Relaxed crystal structures

Y3Bi5Se12 (R3m), relaxed in r2SCAN+rVV10:
{"group": "R3m", "cell": {"a": 8.273, "c": 29.171}, "sites": [["Y", "9b", 0.4982, 0.5018, 0.3954], ["Bi", "3a", 0, 0, 0.4011], ["Bi", "3a", 0, 0, 0.6003], ["Bi", "9b", 0.4993, 0.5007, 0.5978], ["Se", "3a", 0, 0, 0.0023], ["Se", "9b", 0.5056, 0.4944, 0.0003], ["Se", "3a", 0, 0, 0.7778], ["Se", "9b", 0.4974, 0.5026, 0.78], ["Se", "3a", 0, 0, 0.2125], ["Se", "9b", 0.5013, 0.4987, 0.2127]]}

Y3Bi5Se12 (Cm), relaxed in r2SCAN+rVV10:
{"group": "Cm", "cell": {"a": 14.438, "b": 8.25, "c": 10.844, "beta": 116.11}, "sites": [["Y", "4b", 0.1443, 0.2495, 0.183], ["Y", "2a", 0.1024, 0, 0.8174], ["Bi", "2a", 0.8975, 0, 0.2032], ["Bi", "2a", 0.3953, 0, 0.2009], ["Bi", "2a", 0.5937, 0, 0.7973], ["Bi", "4b", 0.846, 0.2509, 0.7932], ["Se", "2a", 0.007, 0, 0.002], ["Se", "2a", 0.5055, 0, 0.0051], ["Se", "4b", 0.2389, 0.2438, -0.0042], ["Se", "2a", 0.2755, 0, 0.3403], ["Se", "2a", 0.7767, 0, 0.3401], ["Se", "4b", 0.0327, 0.2488, 0.3468], ["Se", "2a", 0.7115, 0, 0.6388], ["Se", "2a", 0.2111, 0, 0.6486], ["Se", "4b", 0.9634, 0.2444, 0.6482]]}

Bi2ThSe5 (P-3m1), relaxed in r2SCAN+rVV10:
{"group": "P-3m1", "cell": {"a": 4.219, "c": 16.098}, "sites": [["Th", "1b", 0, 0, 0.5], ["Bi", "2d", "1/3", "2/3", 0.1183], ["Se", "1a", 0, 0, 0], ["Se", "2d", "1/3", "2/3", 0.7878], ["Se", "2d", "1/3", "2/3", 0.4022]]}

La3Bi5Se12 (Cm), relaxed in r2SCAN+rVV10:
{"group": "Cm", "cell": {"a": 14.825, "b": 8.5, "c": 10.931, "beta": 116.86}, "sites": [["La", "4b", 0.146, 0.2501, 0.188], ["La", "2a", 0.099, 0, 0.7998], ["Bi", "2a", 0.8951, 0, 0.1966], ["Bi", "2a", 0.3937, 0, 0.1945], ["Bi", "2a", 0.5939, 0, 0.7947], ["Bi", "4b", 0.8471, 0.2523, 0.7915], ["Se", "2a", 0.0035, 0, -0.0052], ["Se", "2a", 0.502, 0, -0.0046], ["Se", "4b", 0.2414, 0.2464, -0.0084], ["Se", "2a", 0.2868, 0, 0.3423], ["Se", "2a", 0.7884, 0, 0.3455], ["Se", "4b", 0.0236, 0.2489, 0.3435], ["Se", "2a", 0.714, 0, 0.6423], ["Se", "2a", 0.2197, 0, 0.6414], ["Se", "4b", 0.9585, 0.2593, 0.644]]}
